Relaxed structures from a DFT study of (3-aminopropyl)triethoxysilane adsorbed on TiN(111), with a full layer of O in the places of the next N

They can include metastable forms and reference structures, such as a clean host or a free molecule. Learned potentials proposed many of the starting structures, and made any amorphous part.

A slab (C9H23N58O41SiTi76), relaxed in rev-vdW-DF2 with the first 76 atoms held:
208
Lattice="13.0385 0 0 -6.5193 11.2917 0 0 0 33.0462" pbc="T T F"
O 1.715 0.198 5.007
O 6.863 0.792 5.007
O 12.009 1.387 5.007
O 4.118 1.981 5.007
O 9.264 2.576 5.007
O 1.373 3.169 5.007
O 6.519 3.764 5.007
O -1.373 4.358 5.007
O 3.774 4.953 5.007
O 8.921 5.547 5.007
O 1.029 6.142 5.007
O 6.177 6.735 5.007
O -1.715 7.329 5.007
O 3.431 7.924 5.007
O -4.46 8.518 5.007
O 0.686 9.113 5.007
O 5.833 9.707 5.007
O -2.059 10.301 5.007
O 3.088 10.895 5.007
Ti 3.431 0.397 5.958
Ti 8.578 0.99 5.958
Ti 0.686 1.585 5.958
Ti 5.833 2.179 5.958
Ti 10.979 2.773 5.958
Ti 3.088 3.368 5.958
Ti 8.234 3.962 5.958
Ti 0.344 4.556 5.958
Ti 5.49 5.15 5.958
Ti -2.401 5.745 5.958
Ti 2.745 6.339 5.958
Ti 7.892 6.934 5.958
Ti 0 7.527 5.958
Ti 5.147 8.122 5.958
Ti -2.745 8.716 5.958
Ti 2.401 9.311 5.958
Ti -5.49 9.905 5.958
Ti -0.344 10.5 5.958
Ti 4.804 11.094 5.958
N 0 0 7.18
N 5.147 0.595 7.18
N 10.293 1.189 7.18
N 2.401 1.782 7.18
N 7.549 2.377 7.18
N -0.344 2.971 7.18
N 4.804 3.566 7.18
N 9.951 4.16 7.18
N 2.059 4.755 7.18
N 7.205 5.348 7.18
N -0.686 5.943 7.18
N 4.46 6.537 7.18
N -3.431 7.132 7.18
N 1.715 7.726 7.18
N 6.863 8.321 7.18
N -1.029 8.915 7.18
N 4.118 9.508 7.18
N -3.774 10.103 7.18
N 1.373 10.697 7.18
Ti 1.715 0.198 8.401
Ti 6.863 0.792 8.401
Ti 12.009 1.387 8.401
Ti 4.118 1.981 8.401
Ti 9.264 2.576 8.401
Ti 1.373 3.169 8.401
Ti 6.519 3.764 8.401
Ti -1.373 4.358 8.401
Ti 3.774 4.953 8.401
Ti 8.921 5.547 8.401
Ti 1.029 6.142 8.401
Ti 6.177 6.735 8.401
Ti -1.715 7.329 8.401
Ti 3.431 7.924 8.401
Ti -4.46 8.518 8.401
Ti 0.686 9.113 8.401
Ti 5.833 9.707 8.401
Ti -2.059 10.301 8.401
Ti 3.088 10.895 8.401
N 3.442 0.383 9.611
N 8.585 0.991 9.623
N 0.682 1.592 9.626
N 5.829 2.184 9.623
N 10.989 2.78 9.622
N 3.079 3.371 9.624
N 8.219 3.959 9.61
N 0.344 4.556 9.623
N 5.488 5.151 9.62
N -2.393 5.744 9.624
N 2.74 6.332 9.626
N 7.896 6.933 9.623
N 0.002 7.518 9.623
N 5.143 8.118 9.623
N -2.744 8.714 9.62
N 2.409 9.325 9.61
N -5.491 9.909 9.624
N -0.345 10.493 9.623
N 4.806 11.094 9.62
Ti -0.002 0.013 10.842
Ti 5.154 0.595 10.83
Ti 10.315 1.206 10.833
Ti 2.424 1.75 10.801
Ti 7.547 2.37 10.826
Ti 4.778 3.575 10.835
Ti 9.914 4.156 10.802
Ti 7.199 5.348 10.83
Ti 4.451 6.526 10.843
Ti -3.418 7.127 10.84
Ti 1.732 7.76 10.802
Ti 6.863 8.32 10.812
Ti -1.024 8.89 10.832
Ti 4.121 9.517 10.834
Ti -3.769 10.097 10.835
Ti 1.369 10.701 10.829
Ti -0.329 3.007 10.886
Ti 2.021 4.749 10.886
Ti -0.661 5.912 10.886
N 1.399 3.134 12.039
N -1.414 4.353 12.039
N 1.048 6.179 12.041
N 1.727 0.198 12.067
N 6.861 0.791 12.071
N 12.007 1.38 12.068
N 4.114 1.969 12.067
N 9.257 2.581 12.062
N 6.512 3.764 12.071
N 3.782 4.951 12.069
N 8.918 5.538 12.063
N 6.174 6.736 12.073
N -1.718 7.333 12.067
N 3.427 7.933 12.068
N -4.46 8.516 12.072
N 0.697 9.114 12.067
N 5.835 9.707 12.074
N -2.056 10.295 12.074
N 3.093 10.898 12.073
Ti 0.704 1.606 13.227
Ti 10.988 2.802 13.229
Ti 3.063 3.357 13.231
Ti -2.387 5.713 13.227
Ti 2.717 6.339 13.229
Ti 0.024 7.508 13.23
Ti 3.411 0.417 13.35
Ti 8.588 0.984 13.297
Ti 5.837 2.183 13.312
Ti 8.268 3.965 13.332
Ti 7.899 6.934 13.304
Ti 5.15 8.115 13.315
Ti -2.724 8.691 13.348
Ti -5.495 9.905 13.312
Ti -0.348 10.49 13.31
Ti 5.464 5.143 13.357
Ti 2.394 9.279 13.351
Ti 4.816 11.123 13.351
O -3.436 7.13 14.249
O 5.147 0.592 14.256
O 10.289 1.187 14.257
O 2.398 1.786 14.273
O 7.549 2.377 14.25
O 4.811 3.561 14.253
O 9.951 4.16 14.269
O 7.204 5.341 14.256
O 4.469 6.539 14.25
O 1.715 7.721 14.271
O 6.864 8.318 14.257
O -1.03 8.916 14.254
O 4.117 9.515 14.254
O -3.767 10.098 14.255
O 1.375 10.696 14.254
O 6.52 11.287 14.254
O -0.363 2.933 14.395
O 2.109 4.758 14.406
O -0.709 5.977 14.403
Ti 0.35 4.556 14.783
H 9.257 5.517 16.413
H 7.141 0.589 16.544
H 9.167 2.077 16.505
H 0.907 2.453 16.609
H -1.761 6.999 16.636
H 7.7 2.989 16.924
N 0.315 4.472 16.875
H -0.709 4.522 17.118
C 8.381 2.194 17.27
H 0.747 5.294 17.312
H -3.205 7.794 17.276
H 11.786 1.674 17.398
C 0.938 3.212 17.407
C 9.759 5.647 17.383
C -2.515 6.952 17.435
C 7.635 0.894 17.477
O -2.368 4.525 17.547
H 1.998 3.428 17.601
H 8.325 0.091 17.778
H 8.995 5.606 18.179
H 6.87 1.011 18.258
C -1.185 2.131 18.403
H -2.024 7.08 18.412
O 8.962 2.622 18.526
C 0.248 2.658 18.651
Si 10.433 3.32 18.662
H 0.885 1.829 18.999
H 11.651 1.308 19.11
H 0.259 3.412 19.457
O 10.495 3.993 20.158
H 8.589 3.635 20.913
H 9.907 1.543 21.286
C 9.632 3.695 21.264
C 10.033 2.405 21.958
H 9.712 4.547 21.956
H 11.082 2.449 22.284
H 9.402 2.237 22.844

A slab (C9H23N58O41SiTi76), relaxed in vdW-DF2 with the first 76 atoms held:
208
Lattice="13.3432 0 0 -6.6716 11.5556 0 0 0 33.8184" pbc="T T F"
O 1.756 0.203 5.124
O 7.023 0.811 5.124
O 12.289 1.419 5.124
O 4.214 2.027 5.124
O 9.48 2.636 5.124
O 1.405 3.243 5.124
O 6.671 3.852 5.124
O -1.405 4.46 5.124
O 3.862 5.069 5.124
O 9.13 5.676 5.124
O 1.054 6.285 5.124
O 6.321 6.893 5.124
O -1.756 7.5 5.124
O 3.511 8.109 5.124
O -4.564 8.717 5.124
O 0.702 9.326 5.124
O 5.97 9.933 5.124
O -2.107 10.542 5.124
O 3.16 11.15 5.124
Ti 3.511 0.406 6.098
Ti 8.778 1.014 6.098
Ti 0.702 1.622 6.098
Ti 5.97 2.23 6.098
Ti 11.236 2.838 6.098
Ti 3.16 3.446 6.098
Ti 8.427 4.055 6.098
Ti 0.351 4.663 6.098
Ti 5.618 5.271 6.098
Ti -2.457 5.879 6.098
Ti 2.809 6.487 6.098
Ti 8.076 7.096 6.098
Ti 0 7.703 6.098
Ti 5.267 8.312 6.098
Ti -2.809 8.92 6.098
Ti 2.458 9.529 6.098
Ti -5.618 10.136 6.098
Ti -0.352 10.745 6.098
Ti 4.916 11.353 6.098
N 0 0 7.348
N 5.268 0.609 7.348
N 10.534 1.216 7.348
N 2.458 1.824 7.348
N 7.725 2.433 7.348
N -0.352 3.041 7.348
N 4.916 3.649 7.348
N 10.183 4.257 7.348
N 2.107 4.866 7.348
N 7.373 5.473 7.348
N -0.702 6.082 7.348
N 4.564 6.69 7.348
N -3.511 7.299 7.348
N 1.756 7.906 7.348
N 7.023 8.515 7.348
N -1.054 9.123 7.348
N 4.214 9.73 7.348
N -3.862 10.339 7.348
N 1.405 10.947 7.348
Ti 1.756 0.203 8.597
Ti 7.023 0.811 8.597
Ti 12.289 1.419 8.597
Ti 4.214 2.027 8.597
Ti 9.48 2.636 8.597
Ti 1.405 3.243 8.597
Ti 6.671 3.852 8.597
Ti -1.405 4.46 8.597
Ti 3.862 5.069 8.597
Ti 9.13 5.676 8.597
Ti 1.054 6.285 8.597
Ti 6.321 6.893 8.597
Ti -1.756 7.5 8.597
Ti 3.511 8.109 8.597
Ti -4.564 8.717 8.597
Ti 0.702 9.326 8.597
Ti 5.97 9.933 8.597
Ti -2.107 10.542 8.597
Ti 3.16 11.15 8.597
N 3.525 0.39 9.836
N 8.788 1.015 9.848
N 0.698 1.627 9.85
N 5.962 2.237 9.85
N 11.245 2.846 9.845
N 3.151 3.45 9.849
N 8.407 4.052 9.835
N 0.351 4.663 9.844
N 5.616 5.272 9.844
N -2.451 5.88 9.849
N 0.002 7.694 9.849
N -2.809 8.918 9.846
N 2.465 9.546 9.836
N -5.617 10.143 9.85
N 4.917 11.353 9.844
N 2.806 6.481 9.852
N 8.082 7.092 9.85
N 5.26 8.308 9.851
N -0.355 10.736 9.85
Ti 2.484 1.782 11.046
Ti 10.133 4.254 11.049
Ti 7.022 8.516 11.044
Ti -0.008 0.015 11.097
Ti 5.28 0.613 11.088
Ti 10.567 1.241 11.082
Ti 7.719 2.419 11.083
Ti 4.879 3.668 11.088
Ti 7.358 5.474 11.09
Ti 4.552 6.673 11.101
Ti -3.495 7.296 11.101
Ti 1.777 7.952 11.054
Ti -1.051 9.084 11.084
Ti 4.217 9.748 11.095
Ti -3.852 10.33 11.095
Ti 1.394 10.956 11.086
Ti -0.33 3.095 11.151
Ti 2.051 4.858 11.153
Ti -0.666 6.039 11.154
N 1.772 0.207 12.348
N 12.286 1.411 12.349
N 4.204 2.013 12.349
N 9.474 2.648 12.341
N 1.444 3.191 12.3
N 6.657 3.853 12.349
N -1.468 4.453 12.301
N 9.127 5.663 12.345
N 1.08 6.341 12.306
N -4.568 8.712 12.35
N 3.169 11.158 12.348
N 7.02 0.811 12.351
N 3.871 5.068 12.355
N 6.318 6.897 12.35
N -1.759 7.507 12.355
N 3.5 8.12 12.351
N 0.718 9.322 12.351
N 5.975 9.933 12.351
N -2.102 10.529 12.351
Ti 0.713 1.655 13.519
Ti 11.259 2.872 13.531
Ti 3.121 3.445 13.53
Ti -2.426 5.845 13.528
Ti 2.77 6.469 13.531
Ti 0.019 7.666 13.537
Ti 8.782 1.003 13.584
Ti 5.988 2.227 13.619
Ti 8.084 7.105 13.613
Ti 5.277 8.296 13.613
Ti -5.634 10.129 13.612
Ti -0.352 10.742 13.604
Ti 3.482 0.442 13.71
Ti 8.48 4.058 13.677
Ti 5.585 5.25 13.728
Ti -2.774 8.892 13.717
Ti 2.439 9.478 13.713
Ti 4.923 11.392 13.716
O 5.255 0.606 14.566
O 10.539 1.213 14.564
O 2.453 1.822 14.591
O 7.73 2.445 14.563
O 4.922 3.648 14.568
O 10.181 4.257 14.582
O 7.367 5.463 14.566
O 4.579 6.685 14.561
O -3.516 7.306 14.561
O 1.758 7.904 14.591
O 7.023 8.514 14.564
O -1.059 9.124 14.569
O 4.21 9.745 14.565
O -3.85 10.336 14.563
O 1.416 10.94 14.566
O 6.664 11.55 14.564
O -0.353 3.04 14.703
O 2.109 4.863 14.729
O -0.704 6.081 14.735
Ti 0.352 4.657 15.22
H 9.209 1.785 16.757
H 6.953 0.651 16.86
H 1.188 2.502 16.882
H 9.236 4.683 16.952
H -2.296 6.434 16.999
N 0.308 4.391 17.349
H 9.333 0.145 17.415
H 12.468 1.317 17.526
C 8.922 1.143 17.591
H -0.699 4.272 17.57
C 7.406 1.096 17.748
H -3.771 7.031 17.749
C 1.1 3.147 17.759
H 7.001 2.103 17.873
O 10.883 3.897 17.942
C 9.791 4.89 17.868
H 0.625 5.196 17.891
C -2.967 6.298 17.851
H 2.104 3.488 18.014
H 7.132 0.496 18.619
C -0.877 1.643 18.574
H 9.129 4.752 18.727
O 9.515 1.665 18.834
H -2.424 6.504 18.777
C 0.475 2.349 18.916
Si 10.877 2.578 18.964
H 12.403 0.722 19.164
H 1.218 1.588 19.176
H 0.369 2.989 19.799
O 10.907 3.144 20.52
H 9.167 2.358 21.369
H 10.889 0.544 21.511
C 10.191 2.598 21.665
C 10.892 1.363 22.234
H 10.161 3.399 22.406
H 11.926 1.594 22.498
H 10.375 1.02 23.134

The free adsorbate (C9H23NO3Si), relaxed in rev-vdW-DF2:
37
C9H23NO3Si
N 2.894 1.373 -0.494
C 3.418 0.018 -0.66
C 2.62 -1.121 -0.01
C 1.214 -1.348 -0.595
Si -0.129 -0.11 -0.198
O 0.042 0.623 1.265
C -0.635 0.266 2.476
C -0.037 -0.975 3.115
O -0.114 1.038 -1.383
C -1.004 2.169 -1.366
C -0.299 3.407 -0.841
O -1.612 -0.84 -0.119
C -2.195 -1.562 -1.208
C -3.576 -2.04 -0.804
H 2.015 1.487 -1.003
H 2.688 1.561 0.49
H 3.507 -0.174 -1.744
H 4.445 -0.006 -0.258
H 3.207 -2.051 -0.119
H 2.547 -0.928 1.075
H 0.83 -2.317 -0.227
H 1.281 -1.453 -1.693
H -0.538 1.131 3.15
H -1.707 0.113 2.27
H 1.035 -0.835 3.313
H -0.161 -1.851 2.461
H -0.539 -1.192 4.07
H -1.895 1.941 -0.755
H -1.342 2.323 -2.403
H 0.589 3.635 -1.448
H 0.018 3.258 0.201
H -0.976 4.274 -0.88
H -2.256 -0.909 -2.099
H -1.554 -2.423 -1.473
H -3.514 -2.697 0.075
H -4.044 -2.6 -1.626
H -4.22 -1.186 -0.553

The free adsorbate (C9H23NO3Si), relaxed in vdW-DF2:
37
C9H23NO3Si
N 2.988 1.406 -0.594
C 3.449 0.006 -0.733
C 2.64 -1.089 0.006
C 1.208 -1.355 -0.542
Si -0.162 -0.118 -0.17
O -0.019 0.608 1.311
C -0.687 0.217 2.546
C -0.022 -1.001 3.192
O -0.112 1.049 -1.35
C -1 2.211 -1.382
C -0.294 3.453 -0.837
O -1.65 -0.867 -0.135
C -2.234 -1.591 -1.253
C -3.629 -2.066 -0.857
H 2.078 1.528 -1.028
H 2.88 1.648 0.389
H 3.474 -0.224 -1.803
H 4.483 -0.038 -0.378
H 3.213 -2.022 -0.062
H 2.589 -0.834 1.071
H 0.855 -2.307 -0.125
H 1.258 -1.508 -1.628
H -0.621 1.084 3.206
H -1.741 0.016 2.338
H 1.037 -0.81 3.376
H -0.113 -1.882 2.552
H -0.504 -1.227 4.147
H -1.909 1.997 -0.809
H -1.283 2.35 -2.427
H 0.613 3.661 -1.408
H -0.023 3.312 0.211
H -0.955 4.32 -0.912
H -2.282 -0.932 -2.127
H -1.595 -2.444 -1.507
H -3.576 -2.723 0.013
H -4.088 -2.617 -1.682
H -4.266 -1.215 -0.61

A slab (N57O38Ti76), relaxed in vdW-DF2 with the first 76 atoms held:
171
Lattice="13.3432 0 0 -6.6716 11.5556 0 0 0 33.8184" pbc="T T F"
O 1.756 0.203 5.124
O 7.023 0.811 5.124
O 12.289 1.419 5.124
O 4.214 2.027 5.124
O 9.48 2.636 5.124
O 1.405 3.243 5.124
O 6.671 3.852 5.124
O -1.405 4.46 5.124
O 3.862 5.069 5.124
O 9.13 5.676 5.124
O 1.054 6.285 5.124
O 6.321 6.893 5.124
O -1.756 7.5 5.124
O 3.511 8.109 5.124
O -4.564 8.717 5.124
O 0.702 9.326 5.124
O 5.97 9.933 5.124
O -2.107 10.542 5.124
O 3.16 11.15 5.124
Ti 3.511 0.406 6.098
Ti 8.778 1.014 6.098
Ti 0.702 1.622 6.098
Ti 5.97 2.23 6.098
Ti 11.236 2.838 6.098
Ti 3.16 3.446 6.098
Ti 8.427 4.055 6.098
Ti 0.351 4.663 6.098
Ti 5.618 5.271 6.098
Ti -2.457 5.879 6.098
Ti 2.809 6.487 6.098
Ti 8.076 7.096 6.098
Ti 0 7.703 6.098
Ti 5.267 8.312 6.098
Ti -2.809 8.92 6.098
Ti 2.458 9.529 6.098
Ti -5.618 10.136 6.098
Ti -0.352 10.745 6.098
Ti 4.916 11.353 6.098
N 0 0 7.348
N 5.268 0.609 7.348
N 10.534 1.216 7.348
N 2.458 1.824 7.348
N 7.725 2.433 7.348
N -0.352 3.041 7.348
N 4.916 3.649 7.348
N 10.183 4.257 7.348
N 2.107 4.866 7.348
N 7.373 5.473 7.348
N -0.702 6.082 7.348
N 4.564 6.69 7.348
N -3.511 7.299 7.348
N 1.756 7.906 7.348
N 7.023 8.515 7.348
N -1.054 9.123 7.348
N 4.214 9.73 7.348
N -3.862 10.339 7.348
N 1.405 10.947 7.348
Ti 1.756 0.203 8.597
Ti 7.023 0.811 8.597
Ti 12.289 1.419 8.597
Ti 4.214 2.027 8.597
Ti 9.48 2.636 8.597
Ti 1.405 3.243 8.597
Ti 6.671 3.852 8.597
Ti -1.405 4.46 8.597
Ti 3.862 5.069 8.597
Ti 9.13 5.676 8.597
Ti 1.054 6.285 8.597
Ti 6.321 6.893 8.597
Ti -1.756 7.5 8.597
Ti 3.511 8.109 8.597
Ti -4.564 8.717 8.597
Ti 0.702 9.326 8.597
Ti 5.97 9.933 8.597
Ti -2.107 10.542 8.597
Ti 3.16 11.15 8.597
N 3.523 0.39 9.835
N 8.789 1.017 9.849
N 5.961 2.237 9.85
N 11.244 2.847 9.847
N 3.149 3.449 9.848
N 8.408 4.052 9.836
N 0.351 4.663 9.844
N 5.614 5.272 9.844
N -2.451 5.879 9.85
N 8.082 7.091 9.85
N 0.003 7.693 9.848
N 5.259 8.308 9.85
N -2.808 8.916 9.844
N 2.465 9.546 9.836
N -5.618 10.145 9.85
N -0.354 10.734 9.849
N 4.917 11.356 9.844
N 0.698 1.629 9.85
N 2.804 6.48 9.851
Ti 2.485 1.78 11.049
Ti 7.022 8.516 11.038
Ti -0.008 0.019 11.096
Ti 5.279 0.609 11.081
Ti 10.567 1.242 11.082
Ti 7.717 2.421 11.082
Ti 4.876 3.667 11.082
Ti 10.131 4.256 11.052
Ti 7.354 5.469 11.087
Ti 4.55 6.675 11.097
Ti -3.497 7.295 11.098
Ti 1.778 7.953 11.051
Ti -1.048 9.083 11.081
Ti 4.219 9.751 11.088
Ti -3.849 10.326 11.088
Ti 1.396 10.96 11.083
Ti -0.33 3.094 11.155
Ti 2.05 4.858 11.153
Ti -0.668 6.038 11.155
N 1.773 0.208 12.347
N 7.023 0.811 12.349
N 4.203 2.012 12.346
N 9.473 2.65 12.347
N 1.439 3.194 12.305
N 6.655 3.853 12.344
N -1.463 4.453 12.306
N 9.126 5.658 12.348
N 1.079 6.337 12.306
N 6.318 6.898 12.344
N 3.499 8.121 12.348
N -4.568 8.712 12.344
N 0.72 9.323 12.347
N 5.974 9.933 12.345
N -2.101 10.528 12.344
N 3.168 11.161 12.344
N 12.287 1.411 12.352
N 3.87 5.067 12.352
N -1.759 7.507 12.352
Ti 0.702 1.667 13.539
Ti 11.275 2.872 13.541
Ti 3.113 3.457 13.539
Ti -2.411 5.851 13.541
Ti 2.765 6.457 13.539
Ti 0.014 7.655 13.542
Ti 8.783 1.006 13.611
Ti 5.981 2.227 13.608
Ti 8.088 7.104 13.612
Ti 5.276 8.293 13.614
Ti -5.632 10.129 13.607
Ti -0.351 10.744 13.604
Ti 3.477 0.446 13.722
Ti 8.49 4.062 13.71
Ti 5.583 5.247 13.723
Ti -2.771 8.893 13.715
Ti 2.44 9.471 13.713
Ti 4.923 11.39 13.718
O 4.581 6.688 14.548
O -3.52 7.31 14.549
O 6.666 11.54 14.548
O 5.251 0.602 14.552
O 10.531 1.207 14.554
O 2.458 1.819 14.581
O 7.726 2.446 14.551
O 4.924 3.647 14.555
O 10.182 4.258 14.583
O 7.362 5.463 14.553
O 1.759 7.906 14.582
O 7.022 8.513 14.551
O -1.058 9.129 14.556
O 4.212 9.742 14.554
O -3.849 10.336 14.552
O 1.417 10.938 14.552
O -0.363 3.009 14.739
O 2.139 4.866 14.739
O -0.721 6.107 14.739
Ti 0.352 4.661 15.163
